Relaxed surfaces of Rh12GaSb11Se12 (P3)

Miller indices refer to the conventional cell with roughly a = 8.7 Å, c = 10.7 Å. A slab's termination, or an adsorbate's site, needn't be the most stable one. Unless it was free, the lattice is the bulk crystal's, which may come from another functional.

A (10-11) slab (2 Ga, 24 Rh, 22 Sb and 24 Se atoms), relaxed in RPBE with the first 48 atoms held:
72
Lattice="8.886 0 0 4.443 13.356 0 0 0 25.3405" pbc="T T F"
Sb 0.936 2.278 5.971
Se 6.569 3.407 5.97
Sb 5.354 6.739 5.96
Se 11.006 7.859 5.972
Sb 9.79 11.188 5.978
Se 6.565 12.315 5.971
Rh 4.432 4.445 6.772
Rh 8.868 8.888 6.774
Rh 13.313 13.349 6.777
Rh 8.74 4.438 6.913
Rh 4.3 8.89 6.921
Rh 8.747 13.342 6.92
Se 3.241 2.257 7.401
Se 7.664 6.706 7.38
Se 12.108 11.166 7.376
Sb 6.613 1.179 7.473
Sb 2.172 5.626 7.451
Sb 6.617 10.09 7.459
Sb 1.098 0.036 9.076
Se 8.886 3.351 9.056
Sb 5.546 4.469 9.075
Se 4.443 7.844 9.085
Sb 9.984 8.936 9.073
Se 8.886 12.343 9.118
Rh 2.223 2.312 9.811
Rh 6.665 6.745 9.811
Rh 11.106 11.201 9.824
Rh 6.721 2.254 9.894
Rh 2.269 6.697 9.88
Rh 6.706 11.161 9.881
Se 7.783 0.032 10.622
Ga 4.443 1.099 10.607
Se 3.37 4.456 10.619
Sb 8.886 5.564 10.616
Se 7.803 8.932 10.613
Sb 4.443 10.037 10.631
Sb 1.125 2.259 12.21
Se 6.646 3.328 12.219
Sb 5.562 6.715 12.224
Se 11.11 7.793 12.229
Sb 10.005 11.17 12.227
Se 6.673 12.264 12.217
Rh 4.385 0.038 13.037
Rh 4.443 4.442 12.964
Rh 8.838 4.48 13.024
Rh 4.403 8.942 13.028
Rh 8.886 8.898 12.967
Rh 4.443 13.347 12.964
Sb 6.656 1.133 13.746
Se 3.338 2.23 13.715
Sb 6.69 10.064 13.734
Se 12.216 11.153 13.723
Sb 2.223 5.591 13.754
Se 7.758 6.691 13.753
Sb 1.094 0.082 15.38
Sb 5.515 4.515 15.389
Sb 9.945 8.995 15.417
Se 8.88 3.471 15.458
Se 4.408 7.869 15.458
Se 8.89 12.374 15.552
Rh 2.273 2.399 15.892
Rh 6.686 6.829 15.913
Rh 11.141 11.319 15.89
Rh 6.732 11.171 16.046
Rh 6.714 2.251 16.062
Rh 2.235 6.712 16.055
Ga 4.471 10.274 16.26
Se 7.725 0.093 16.844
Sb 4.418 1.358 16.873
Se 3.277 4.579 16.86
Sb 8.835 5.791 16.876
Se 7.667 9.033 16.872

A (10-11) slab (2 Ga, 24 Rh, 22 Sb and 24 Se atoms), relaxed in RPBE with the first 48 atoms held:
72
Lattice="8.886 0 0 4.443 13.356 0 0 0 25.3405" pbc="T T F"
Se 7.662 9.046 5.948
Se 7.72 0.112 5.976
Sb 4.41 1.371 5.953
Se 3.274 4.596 5.969
Sb 8.825 5.804 5.953
Ga 4.461 10.29 6.545
Rh 6.707 2.271 6.759
Rh 11.115 6.732 6.765
Rh 6.722 11.191 6.764
Rh 2.26 2.415 6.927
Rh 6.677 6.845 6.918
Rh 11.124 11.33 6.91
Se 8.881 12.392 7.282
Se 8.874 3.489 7.377
Sb 5.509 4.531 7.448
Se 4.402 7.887 7.371
Sb 9.932 9.007 7.414
Sb 1.084 0.096 7.453
Sb 6.657 1.158 9.069
Se 3.313 2.258 9.103
Sb 2.226 5.619 9.062
Se 7.745 6.712 9.079
Sb 6.669 10.075 9.06
Se 12.202 11.162 9.061
Rh 4.385 0.038 9.804
Rh 8.838 4.48 9.816
Rh 4.403 8.942 9.812
Rh 4.443 4.442 9.877
Rh 8.886 8.898 9.874
Rh 4.443 13.347 9.876
Sb 1.125 2.259 10.631
Se 6.646 3.328 10.622
Sb 5.562 6.715 10.617
Se 11.11 7.793 10.612
Sb 10.005 11.17 10.614
Se 6.673 12.264 10.623
Se 7.783 0.032 12.218
Ga 4.443 1.099 12.234
Se 3.37 4.456 12.221
Sb 8.886 5.564 12.225
Se 7.803 8.932 12.227
Sb 4.443 10.037 12.21
Rh 6.721 2.254 12.947
Rh 2.223 2.312 13.029
Rh 2.269 6.697 12.96
Rh 6.665 6.745 13.029
Rh 6.706 11.161 12.959
Rh 11.106 11.201 13.016
Sb 1.124 0.036 13.733
Sb 5.565 4.455 13.741
Se 4.467 7.826 13.738
Sb 10.003 8.929 13.749
Se 8.906 12.323 13.691
Se 8.898 3.368 13.778
Sb 6.629 1.173 15.36
Se 3.258 2.254 15.429
Sb 2.187 5.624 15.388
Sb 6.63 10.084 15.376
Se 7.678 6.704 15.455
Se 12.127 11.163 15.457
Rh 8.755 4.439 15.929
Rh 4.315 8.883 15.902
Rh 8.761 13.334 15.892
Rh 4.448 13.346 16.042
Rh 4.45 4.44 16.052
Rh 8.884 8.884 16.053
Sb 9.802 11.186 16.844
Sb 0.951 2.272 16.854
Se 6.582 3.404 16.862
Sb 5.365 6.734 16.87
Se 11.022 7.86 16.86
Se 6.582 12.316 16.852

A (10-11) slab with H added as an adsorbate (2 Ga, 1 H, 24 Rh, 22 Sb and 24 Se atoms), relaxed in RPBE with the first 48 atoms held:
73
Lattice="8.886 0 0 4.443 13.356 0 0 0 25.3405" pbc="T T F"
Se 7.662 9.046 5.948
Se 7.72 0.112 5.976
Sb 4.41 1.371 5.953
Se 3.274 4.596 5.969
Sb 8.825 5.804 5.953
Ga 4.461 10.29 6.545
Rh 6.707 2.271 6.759
Rh 11.115 6.732 6.765
Rh 6.722 11.191 6.764
Rh 2.26 2.415 6.927
Rh 6.677 6.845 6.918
Rh 11.124 11.33 6.91
Se 8.881 12.392 7.282
Se 8.874 3.489 7.377
Sb 5.509 4.531 7.448
Se 4.402 7.887 7.371
Sb 9.932 9.007 7.414
Sb 1.084 0.096 7.453
Sb 6.657 1.158 9.069
Se 3.313 2.258 9.103
Sb 2.226 5.619 9.062
Se 7.745 6.712 9.079
Sb 6.669 10.075 9.06
Se 12.202 11.162 9.061
Rh 4.385 0.038 9.804
Rh 8.838 4.48 9.816
Rh 4.403 8.942 9.812
Rh 4.443 4.442 9.877
Rh 8.886 8.898 9.874
Rh 4.443 13.347 9.876
Sb 1.125 2.259 10.631
Se 6.646 3.328 10.622
Sb 5.562 6.715 10.617
Se 11.11 7.793 10.612
Sb 10.005 11.17 10.614
Se 6.673 12.264 10.623
Se 7.783 0.032 12.218
Ga 4.443 1.099 12.234
Se 3.37 4.456 12.221
Sb 8.886 5.564 12.225
Se 7.803 8.932 12.227
Sb 4.443 10.037 12.21
Rh 6.721 2.254 12.947
Rh 2.223 2.312 13.029
Rh 2.269 6.697 12.96
Rh 6.665 6.745 13.029
Rh 6.706 11.161 12.959
Rh 11.106 11.201 13.016
Sb 1.131 0.036 13.718
Sb 5.574 4.451 13.726
Se 4.422 7.851 13.72
Sb 10.006 8.934 13.743
Se 8.91 12.328 13.697
Se 8.9 3.367 13.777
Sb 6.666 1.168 15.348
Se 3.266 2.272 15.408
Sb 2.196 5.644 15.395
Sb 6.654 10.117 15.442
Se 12.148 11.174 15.418
Se 7.724 6.725 15.478
Rh 4.358 0.002 15.892
Rh 8.767 4.444 15.925
Rh 4.486 13.349 16.033
Rh 4.461 4.428 16.068
Rh 8.929 8.911 16.061
Rh 4.35 8.974 16.097
Sb 5.369 6.732 16.724
Sb 0.97 2.289 16.874
Se 6.606 3.386 16.862
Se 11.035 7.856 16.909
Sb 9.85 11.207 16.865
Se 6.639 12.37 16.857
H 4.484 9.633 17.528

A (10-11) slab with H added as an adsorbate (2 Ga, 1 H, 24 Rh, 22 Sb and 24 Se atoms), relaxed in RPBE with the first 48 atoms held:
73
Lattice="8.886 0 0 4.443 13.356 0 0 0 25.3405" pbc="T T F"
Sb 0.936 2.278 5.971
Se 6.569 3.407 5.97
Sb 5.354 6.739 5.96
Se 11.006 7.859 5.972
Sb 9.79 11.188 5.978
Se 6.565 12.315 5.971
Rh 4.432 4.445 6.772
Rh 8.868 8.888 6.774
Rh 13.313 13.349 6.777
Rh 8.74 4.438 6.913
Rh 4.3 8.89 6.921
Rh 8.747 13.342 6.92
Se 3.241 2.257 7.401
Se 7.664 6.706 7.38
Se 12.108 11.166 7.376
Sb 6.613 1.179 7.473
Sb 2.172 5.626 7.451
Sb 6.617 10.09 7.459
Sb 1.098 0.036 9.076
Se 8.886 3.351 9.056
Sb 5.546 4.469 9.075
Se 4.443 7.844 9.085
Sb 9.984 8.936 9.073
Se 8.886 12.343 9.118
Rh 2.223 2.312 9.811
Rh 6.665 6.745 9.811
Rh 11.106 11.201 9.824
Rh 6.721 2.254 9.894
Rh 2.269 6.697 9.88
Rh 6.706 11.161 9.881
Se 7.783 0.032 10.622
Ga 4.443 1.099 10.607
Se 3.37 4.456 10.619
Sb 8.886 5.564 10.616
Se 7.803 8.932 10.613
Sb 4.443 10.037 10.631
Sb 1.125 2.259 12.21
Se 6.646 3.328 12.219
Sb 5.562 6.715 12.224
Se 11.11 7.793 12.229
Sb 10.005 11.17 12.227
Se 6.673 12.264 12.217
Rh 4.385 0.038 13.037
Rh 4.443 4.442 12.964
Rh 8.838 4.48 13.024
Rh 4.403 8.942 13.028
Rh 8.886 8.898 12.967
Rh 4.443 13.347 12.964
Sb 6.662 1.131 13.739
Se 3.335 2.232 13.712
Sb 6.682 10.054 13.728
Se 12.2 11.191 13.72
Sb 2.224 5.591 13.752
Se 7.754 6.693 13.76
Sb 1.065 0.062 15.382
Sb 5.51 4.496 15.391
Se 8.875 3.454 15.453
Se 4.389 7.872 15.461
Sb 9.938 8.983 15.482
Se 8.885 12.345 15.464
Rh 2.266 2.375 15.887
Rh 6.658 6.812 15.915
Rh 6.727 11.15 16.035
Rh 6.715 2.224 16.058
Rh 2.228 6.682 16.065
Rh 11.097 11.277 16.071
Ga 4.433 10.258 16.35
Sb 4.416 1.304 16.834
Se 7.736 0.088 16.893
Se 3.274 4.546 16.86
Sb 8.821 5.78 16.864
Se 7.628 8.999 16.872
H 10.579 11.046 17.549

A (10-11) slab with H added as an adsorbate (2 Ga, 1 H, 24 Rh, 22 Sb and 24 Se atoms), relaxed in RPBE with the first 48 atoms held:
73
Lattice="8.886 0 0 4.443 13.356 0 0 0 25.3405" pbc="T T F"
Sb 0.936 2.278 5.971
Se 6.569 3.407 5.97
Sb 5.354 6.739 5.96
Se 11.006 7.859 5.972
Sb 9.79 11.188 5.978
Se 6.565 12.315 5.971
Rh 4.432 4.445 6.772
Rh 8.868 8.888 6.774
Rh 13.313 13.349 6.777
Rh 8.74 4.438 6.913
Rh 4.3 8.89 6.921
Rh 8.747 13.342 6.92
Se 3.241 2.257 7.401
Se 7.664 6.706 7.38
Se 12.108 11.166 7.376
Sb 6.613 1.179 7.473
Sb 2.172 5.626 7.451
Sb 6.617 10.09 7.459
Sb 1.098 0.036 9.076
Se 8.886 3.351 9.056
Sb 5.546 4.469 9.075
Se 4.443 7.844 9.085
Sb 9.984 8.936 9.073
Se 8.886 12.343 9.118
Rh 2.223 2.312 9.811
Rh 6.665 6.745 9.811
Rh 11.106 11.201 9.824
Rh 6.721 2.254 9.894
Rh 2.269 6.697 9.88
Rh 6.706 11.161 9.881
Se 7.783 0.032 10.622
Ga 4.443 1.099 10.607
Se 3.37 4.456 10.619
Sb 8.886 5.564 10.616
Se 7.803 8.932 10.613
Sb 4.443 10.037 10.631
Sb 1.125 2.259 12.21
Se 6.646 3.328 12.219
Sb 5.562 6.715 12.224
Se 11.11 7.793 12.229
Sb 10.005 11.17 12.227
Se 6.673 12.264 12.217
Rh 4.385 0.038 13.037
Rh 4.443 4.442 12.964
Rh 8.838 4.48 13.024
Rh 4.403 8.942 13.028
Rh 8.886 8.898 12.967
Rh 4.443 13.347 12.964
Sb 6.658 1.14 13.74
Se 3.336 2.23 13.715
Sb 6.688 10.057 13.713
Se 12.224 11.162 13.737
Sb 2.222 5.59 13.754
Se 7.759 6.688 13.755
Sb 1.079 0.075 15.383
Sb 5.516 4.512 15.385
Se 8.879 3.466 15.455
Se 4.398 7.871 15.47
Sb 9.903 8.97 15.452
Se 8.926 12.356 15.54
Rh 2.272 2.388 15.893
Rh 6.676 6.82 15.908
Rh 6.734 11.166 16.016
Rh 11.084 11.273 16.035
Rh 6.717 2.249 16.058
Rh 11.107 6.701 16.06
Ga 4.507 10.259 16.26
Se 7.738 0.122 16.882
Sb 4.425 1.35 16.854
Se 3.272 4.57 16.853
Sb 8.82 5.776 16.889
Se 7.631 9.012 16.87
H 11.766 10.355 17.213
